Relaxed structures from a DFT study of Al(dmap)I adsorbed on Al-terminated θ-CuAl2(001)

They can include metastable forms and reference structures, such as a clean host or a free molecule. Learned potentials proposed many of the starting structures, and made any amorphous part.

A slab (Al65C5Cu24H12INO), relaxed in rev-vdW-DF2 with the first 48 atoms held:
109
Lattice="12.0884 0 0 0 12.0884 0 0 0 27.5" pbc="T T F"
Al 3.979 0.957 6
Al 10.023 0.957 6
Al 0.957 2.065 6
Al 7.001 2.065 6
Al 5.088 3.979 6
Al 11.132 3.979 6
Al 2.065 5.088 6
Al 8.11 5.088 6
Al 3.979 7.001 6
Al 10.023 7.001 6
Al 0.957 8.11 6
Al 7.001 8.11 6
Al 5.088 10.023 6
Al 11.132 10.023 6
Al 2.065 11.132 6
Al 8.11 11.132 6
Cu 0 0 7.218
Cu 6.044 0 7.218
Cu 3.022 3.022 7.218
Cu 9.066 3.022 7.218
Cu 0 6.044 7.218
Cu 6.044 6.044 7.218
Cu 3.022 9.066 7.218
Cu 9.066 9.066 7.218
Al 2.065 0.957 8.435
Al 8.11 0.957 8.435
Al 5.088 2.065 8.435
Al 11.132 2.065 8.435
Al 0.957 3.979 8.435
Al 7.001 3.979 8.435
Al 3.979 5.088 8.435
Al 10.023 5.088 8.435
Al 2.065 7.001 8.435
Al 8.11 7.001 8.435
Al 5.088 8.11 8.435
Al 11.132 8.11 8.435
Al 0.957 10.023 8.435
Al 7.001 10.023 8.435
Al 3.979 11.132 8.435
Al 10.023 11.132 8.435
Cu 0 0 9.653
Cu 6.044 0 9.653
Cu 3.022 3.022 9.653
Cu 9.066 3.022 9.653
Cu 0 6.044 9.653
Cu 6.044 6.044 9.653
Cu 3.022 9.066 9.653
Cu 9.066 9.066 9.653
Al 3.975 0.945 10.819
Al 10.006 0.968 10.829
Al 0.945 2.083 10.815
Al 6.996 2.074 10.787
Al 5.128 3.977 10.823
Al 11.134 3.983 10.823
Al 2.107 5.138 10.777
Al 9.992 6.982 10.779
Al 0.937 8.123 10.801
Al 5.091 10.002 10.792
Al 11.13 10.021 10.823
Al 2.071 11.15 10.83
Al 8.111 11.157 10.814
Al 8.098 5.091 10.861
Al 4.04 7.046 10.914
Al 6.982 8.105 10.851
Cu 12.082 0.01 12.136
Cu 3.037 3.014 12.107
Cu 0.014 6.055 12.097
Cu 2.982 9.089 12.126
Cu 9.043 9.118 12.108
Cu 6.044 12.078 12.096
Cu 9.065 3.062 12.151
Cu 6.113 6.066 12.211
Al 3.882 5.129 13.045
Al 6.863 9.942 13.036
Al 2.125 0.908 13.095
Al 8.059 1.011 13.141
Al 5.175 2.103 13.052
Al 11.193 2.131 13.097
Al 0.968 3.985 13.091
Al 10.002 5.187 13.067
Al 2.042 7.016 13.109
Al 11.086 8.094 13.116
Al 0.851 9.964 13.09
Al 3.988 11.135 13.131
Al 9.935 11.24 13.09
Al 8.216 7.1 13.226
Al 7.04 3.963 13.288
Al 4.885 8.165 13.417
Al 5.787 6.19 14.869
O 6.843 4.641 15.047
H 4.141 3.768 15.833
H 8.68 2.834 15.905
I 7.88 7.776 16.03
H 6.215 2.968 16.081
H 3.03 5.14 16.064
C 6.821 3.876 16.272
C 3.86 4.582 16.517
C 8.227 3.475 16.677
N 5.008 5.499 16.733
H 8.856 4.37 16.804
H 3.776 7.17 17.103
C 6.152 4.758 17.329
H 3.539 4.154 17.483
H 8.208 2.91 17.622
C 4.574 6.611 17.61
H 6.875 5.505 17.686
H 5.42 7.285 17.792
H 5.811 4.15 18.187
H 4.196 6.217 18.569

A slab (Al65C5Cu24H12INO), relaxed in rev-vdW-DF2 with the first 48 atoms held:
109
Lattice="12.0884 0 0 0 12.0884 0 0 0 27.5" pbc="T T F"
Al 3.979 0.957 6
Al 10.023 0.957 6
Al 0.957 2.065 6
Al 7.001 2.065 6
Al 5.088 3.979 6
Al 11.132 3.979 6
Al 2.065 5.088 6
Al 8.11 5.088 6
Al 3.979 7.001 6
Al 10.023 7.001 6
Al 0.957 8.11 6
Al 7.001 8.11 6
Al 5.088 10.023 6
Al 11.132 10.023 6
Al 2.065 11.132 6
Al 8.11 11.132 6
Cu 0 0 7.218
Cu 6.044 0 7.218
Cu 3.022 3.022 7.218
Cu 9.066 3.022 7.218
Cu 0 6.044 7.218
Cu 6.044 6.044 7.218
Cu 3.022 9.066 7.218
Cu 9.066 9.066 7.218
Al 2.065 0.957 8.435
Al 8.11 0.957 8.435
Al 5.088 2.065 8.435
Al 11.132 2.065 8.435
Al 0.957 3.979 8.435
Al 7.001 3.979 8.435
Al 3.979 5.088 8.435
Al 10.023 5.088 8.435
Al 2.065 7.001 8.435
Al 8.11 7.001 8.435
Al 5.088 8.11 8.435
Al 11.132 8.11 8.435
Al 0.957 10.023 8.435
Al 7.001 10.023 8.435
Al 3.979 11.132 8.435
Al 10.023 11.132 8.435
Cu 0 0 9.653
Cu 6.044 0 9.653
Cu 3.022 3.022 9.653
Cu 9.066 3.022 9.653
Cu 0 6.044 9.653
Cu 6.044 6.044 9.653
Cu 3.022 9.066 9.653
Cu 9.066 9.066 9.653
Al 10.007 0.945 10.809
Al 3.981 0.957 10.837
Al 0.944 2.078 10.806
Al 7.002 2.098 10.813
Al 5.115 3.977 10.8
Al 11.126 3.98 10.821
Al 2.102 5.104 10.801
Al 3.989 6.994 10.819
Al 9.999 6.955 10.775
Al 0.947 8.113 10.825
Al 6.997 8.116 10.828
Al 5.101 10.015 10.808
Al 11.139 10.001 10.814
Al 2.083 11.146 10.82
Al 8.117 11.137 10.812
Al 8.099 5.053 10.88
Cu 6.044 0.023 12.127
Cu 3.055 3.018 12.121
Cu 0.028 6.034 12.127
Cu 6.072 6.06 12.114
Cu 9.052 9.049 12.12
Cu 3.017 9.068 12.124
Cu 0.002 12.069 12.119
Cu 9.072 3.055 12.156
Al 0.964 3.916 13.045
Al 8.268 6.869 13.037
Al 2.099 0.92 13.101
Al 8.158 0.922 13.067
Al 11.175 2.065 13.07
Al 5.231 2.207 13.05
Al 4.03 5.085 13.133
Al 2.156 6.94 13.079
Al 5.115 8.147 13.114
Al 11.123 8.093 13.105
Al 0.894 9.955 13.089
Al 6.964 10.007 13.105
Al 9.997 11.135 13.108
Al 3.959 11.153 13.112
Al 10.246 4.984 13.337
Al 7.074 4.127 13.405
O 10.122 4.956 15.232
Al 8.273 5.124 15.45
H 9.306 2.357 15.696
H 0.69 5.341 15.721
H 11.27 3.395 15.959
H 7.631 2.166 16.259
C 10.922 4.39 16.298
C 8.647 2.443 16.571
C 0.029 5.274 16.598
I 7.781 7.378 16.676
H 11.784 6.29 16.86
N 8.634 3.84 17.077
H 8.994 1.755 17.361
H 0.614 4.86 17.434
C 9.995 4.259 17.51
H 6.668 3.696 17.826
H 9.888 5.241 17.997
H 10.405 3.541 18.243
C 7.672 3.944 18.196
H 7.666 4.971 18.578
H 7.945 3.242 19.002

A slab (Al65C5Cu24H12INO), relaxed in rev-vdW-DF2 with the first 48 atoms held:
109
Lattice="12.0884 0 0 0 12.0884 0 0 0 27.5" pbc="T T F"
Al 3.979 0.957 6
Al 10.023 0.957 6
Al 0.957 2.065 6
Al 7.001 2.065 6
Al 5.088 3.979 6
Al 11.132 3.979 6
Al 2.065 5.088 6
Al 8.11 5.088 6
Al 3.979 7.001 6
Al 10.023 7.001 6
Al 0.957 8.11 6
Al 7.001 8.11 6
Al 5.088 10.023 6
Al 11.132 10.023 6
Al 2.065 11.132 6
Al 8.11 11.132 6
Cu 0 0 7.218
Cu 6.044 0 7.218
Cu 3.022 3.022 7.218
Cu 9.066 3.022 7.218
Cu 0 6.044 7.218
Cu 6.044 6.044 7.218
Cu 3.022 9.066 7.218
Cu 9.066 9.066 7.218
Al 2.065 0.957 8.435
Al 8.11 0.957 8.435
Al 5.088 2.065 8.435
Al 11.132 2.065 8.435
Al 0.957 3.979 8.435
Al 7.001 3.979 8.435
Al 3.979 5.088 8.435
Al 10.023 5.088 8.435
Al 2.065 7.001 8.435
Al 8.11 7.001 8.435
Al 5.088 8.11 8.435
Al 11.132 8.11 8.435
Al 0.957 10.023 8.435
Al 7.001 10.023 8.435
Al 3.979 11.132 8.435
Al 10.023 11.132 8.435
Cu 0 0 9.653
Cu 6.044 0 9.653
Cu 3.022 3.022 9.653
Cu 9.066 3.022 9.653
Cu 0 6.044 9.653
Cu 6.044 6.044 9.653
Cu 3.022 9.066 9.653
Cu 9.066 9.066 9.653
Al 3.978 0.938 10.802
Al 10.013 0.93 10.805
Al 0.954 2.065 10.836
Al 6.977 2.07 10.816
Al 5.091 3.965 10.811
Al 11.144 3.959 10.814
Al 2.084 5.098 10.814
Al 8.12 5.096 10.823
Al 3.978 6.996 10.818
Al 10.016 6.984 10.82
Al 0.963 8.112 10.817
Al 6.989 8.155 10.809
Al 11.162 10.005 10.799
Al 2.095 11.143 10.799
Al 8.106 11.119 10.817
Al 5.098 10.047 10.873
Cu 0.027 0.001 12.123
Cu 3.012 3.019 12.117
Cu 9.052 3.018 12.126
Cu 0.011 6.035 12.12
Cu 6.055 6.043 12.118
Cu 9.102 9.045 12.108
Cu 3.057 9.075 12.139
Cu 6.039 12.058 12.151
Al 2.208 0.841 13.044
Al 8.184 0.905 13.047
Al 5.239 8.196 13.009
Al 5.066 2.053 13.122
Al 11.146 2.081 13.11
Al 0.915 3.937 13.1
Al 6.93 3.923 13.097
Al 3.964 5.105 13.114
Al 10.004 5.105 13.107
Al 2.108 6.964 13.108
Al 8.158 6.966 13.104
Al 11.191 8.123 13.107
Al 0.955 9.987 13.083
Al 10.076 11.123 13.116
Al 7.355 10.232 13.337
Al 4.029 11.053 13.372
O 4.402 10.638 15.21
Al 6.016 9.741 15.418
H 6.123 0.617 15.722
H 1.789 11.212 15.826
H 3.896 0.374 16.046
H 7.761 0.156 16.232
C 3.883 11.395 16.336
C 6.723 0.267 16.573
I 5.618 7.481 16.648
C 2.463 10.97 16.661
H 2.422 9.886 16.846
N 6.229 11.041 17.056
H 6.674 1.011 17.387
C 4.822 11.146 17.521
H 2.101 11.501 17.556
H 8.125 10.422 17.742
H 4.568 10.185 17.996
C 7.111 10.561 18.143
H 4.721 11.95 18.272
H 6.742 9.599 18.516
H 7.142 11.298 18.962

A slab (Al65C5Cu24H12INO), relaxed in rev-vdW-DF2 with the first 48 atoms held:
109
Lattice="12.0884 0 0 0 12.0884 0 0 0 27.5" pbc="T T F"
Al 3.979 0.957 6
Al 10.023 0.957 6
Al 0.957 2.065 6
Al 7.001 2.065 6
Al 5.088 3.979 6
Al 11.132 3.979 6
Al 2.065 5.088 6
Al 8.11 5.088 6
Al 3.979 7.001 6
Al 10.023 7.001 6
Al 0.957 8.11 6
Al 7.001 8.11 6
Al 5.088 10.023 6
Al 11.132 10.023 6
Al 2.065 11.132 6
Al 8.11 11.132 6
Cu 0 0 7.218
Cu 6.044 0 7.218
Cu 3.022 3.022 7.218
Cu 9.066 3.022 7.218
Cu 0 6.044 7.218
Cu 6.044 6.044 7.218
Cu 3.022 9.066 7.218
Cu 9.066 9.066 7.218
Al 2.065 0.957 8.435
Al 8.11 0.957 8.435
Al 5.088 2.065 8.435
Al 11.132 2.065 8.435
Al 0.957 3.979 8.435
Al 7.001 3.979 8.435
Al 3.979 5.088 8.435
Al 10.023 5.088 8.435
Al 2.065 7.001 8.435
Al 8.11 7.001 8.435
Al 5.088 8.11 8.435
Al 11.132 8.11 8.435
Al 0.957 10.023 8.435
Al 7.001 10.023 8.435
Al 3.979 11.132 8.435
Al 10.023 11.132 8.435
Cu 0 0 9.653
Cu 6.044 0 9.653
Cu 3.022 3.022 9.653
Cu 9.066 3.022 9.653
Cu 0 6.044 9.653
Cu 6.044 6.044 9.653
Cu 3.022 9.066 9.653
Cu 9.066 9.066 9.653
Al 3.972 0.941 10.827
Al 9.978 0.915 10.801
Al 0.951 2.078 10.824
Al 6.983 2.069 10.805
Al 5.11 3.972 10.808
Al 11.143 3.97 10.822
Al 2.098 5.128 10.803
Al 8.113 5.099 10.807
Al 4.019 7.039 10.829
Al 9.997 6.991 10.825
Al 0.953 8.133 10.797
Al 11.141 10.012 10.797
Al 2.083 11.15 10.805
Al 6.996 8.116 10.937
Al 5.115 9.997 10.904
Al 8.057 11.076 10.855
Cu 12.072 0.013 12.109
Cu 3.026 3.033 12.119
Cu 9.066 3.004 12.105
Cu 12.084 6.05 12.118
Cu 6.066 6.059 12.138
Cu 9.052 9.048 12.142
Cu 3.035 9.1 12.123
Cu 6.02 12.065 12.146
Al 9.926 5.143 13.041
Al 2.122 0.896 13.058
Al 8.121 0.98 13.107
Al 5.129 2.116 13.107
Al 11.164 2.107 13.092
Al 0.925 3.957 13.1
Al 7.016 3.978 13.135
Al 3.934 5.101 13.077
Al 2.032 7.004 13.11
Al 11.215 8.192 13.056
Al 0.976 10.068 13.139
Al 10.033 11.157 13.094
Al 8.121 7.008 13.328
Al 3.968 11.139 13.274
Al 4.71 7.792 13.392
Al 7.365 10.425 13.507
O 7.761 7.533 15.106
Al 6.269 8.754 15.199
H 10.317 6.558 15.651
I 4.291 10.904 15.999
H 5.785 5.998 16.073
H 8.038 5.82 16.238
C 8.272 6.9 16.294
C 9.774 7.087 16.447
H 10.033 8.156 16.399
H 4.324 6.79 16.704
C 5.373 6.554 16.925
N 6.121 7.825 17.129
H 10.109 6.681 17.415
C 7.541 7.547 17.466
H 8.01 8.517 17.699
H 5.433 5.934 17.836
H 4.451 8.752 18.036
C 5.505 8.558 18.258
H 7.601 6.907 18.365
H 6.016 9.518 18.399
H 5.587 7.956 19.179

A slab (Al65C5Cu24H12INO), relaxed in rev-vdW-DF2 with the first 48 atoms held:
109
Lattice="12.0884 0 0 0 12.0884 0 0 0 27.5" pbc="T T F"
Al 3.979 0.957 6
Al 10.023 0.957 6
Al 0.957 2.065 6
Al 7.001 2.065 6
Al 5.088 3.979 6
Al 11.132 3.979 6
Al 2.065 5.088 6
Al 8.11 5.088 6
Al 3.979 7.001 6
Al 10.023 7.001 6
Al 0.957 8.11 6
Al 7.001 8.11 6
Al 5.088 10.023 6
Al 11.132 10.023 6
Al 2.065 11.132 6
Al 8.11 11.132 6
Cu 0 0 7.218
Cu 6.044 0 7.218
Cu 3.022 3.022 7.218
Cu 9.066 3.022 7.218
Cu 0 6.044 7.218
Cu 6.044 6.044 7.218
Cu 3.022 9.066 7.218
Cu 9.066 9.066 7.218
Al 2.065 0.957 8.435
Al 8.11 0.957 8.435
Al 5.088 2.065 8.435
Al 11.132 2.065 8.435
Al 0.957 3.979 8.435
Al 7.001 3.979 8.435
Al 3.979 5.088 8.435
Al 10.023 5.088 8.435
Al 2.065 7.001 8.435
Al 8.11 7.001 8.435
Al 5.088 8.11 8.435
Al 11.132 8.11 8.435
Al 0.957 10.023 8.435
Al 7.001 10.023 8.435
Al 3.979 11.132 8.435
Al 10.023 11.132 8.435
Cu 0 0 9.653
Cu 6.044 0 9.653
Cu 3.022 3.022 9.653
Cu 9.066 3.022 9.653
Cu 0 6.044 9.653
Cu 6.044 6.044 9.653
Cu 3.022 9.066 9.653
Cu 9.066 9.066 9.653
Al 3.985 0.94 10.824
Al 9.993 0.948 10.777
Al 0.946 2.074 10.821
Al 7.006 2.054 10.848
Al 5.114 3.955 10.799
Al 11.147 3.975 10.824
Al 2.08 5.093 10.819
Al 8.118 5.12 10.809
Al 3.977 6.988 10.824
Al 10.014 7.017 10.826
Al 0.942 8.129 10.816
Al 6.991 8.135 10.791
Al 5.111 10.018 10.797
Al 11.128 10.027 10.827
Al 2.084 11.142 10.798
Al 8.082 11.148 10.886
Cu 0.012 0.007 12.108
Cu 3.019 3 12.13
Cu 9.079 3.094 12.102
Cu 0.009 6.054 12.127
Cu 6.045 6.051 12.119
Cu 3.027 9.049 12.113
Cu 9.044 9.122 12.166
Cu 6.069 12.082 12.166
Al 5.192 8.214 13.027
Al 9.942 11.307 12.996
Al 2.118 0.876 13.08
Al 5.097 2.092 13.143
Al 11.123 2.076 13.102
Al 0.908 3.929 13.097
Al 6.956 3.964 13.093
Al 3.98 5.072 13.119
Al 9.99 5.182 13.101
Al 2.129 6.938 13.086
Al 8.115 7.025 13.096
Al 11.176 8.165 13.107
Al 0.959 10.018 13.112
Al 3.979 11.113 13.11
Al 8.102 1.204 13.257
Al 7.022 10.067 13.371
O 7.184 10.599 15.217
Al 7.146 0.364 15.407
H 6.93 7.896 15.759
H 9.937 11.414 15.904
H 8.79 9.517 15.951
C 7.78 9.822 16.288
H 10.042 1.025 16.406
I 4.807 0.939 16.458
C 6.955 8.589 16.613
C 9.755 0.018 16.737
H 5.921 8.874 16.858
N 8.316 0.017 17.11
H 7.396 8.056 17.47
C 7.87 10.743 17.506
H 10.367 11.81 17.607
H 8.383 1.986 17.87
H 6.867 10.849 17.949
C 8.109 0.98 18.217
H 8.551 10.32 18.267
H 7.053 0.983 18.509
H 8.741 0.708 19.079
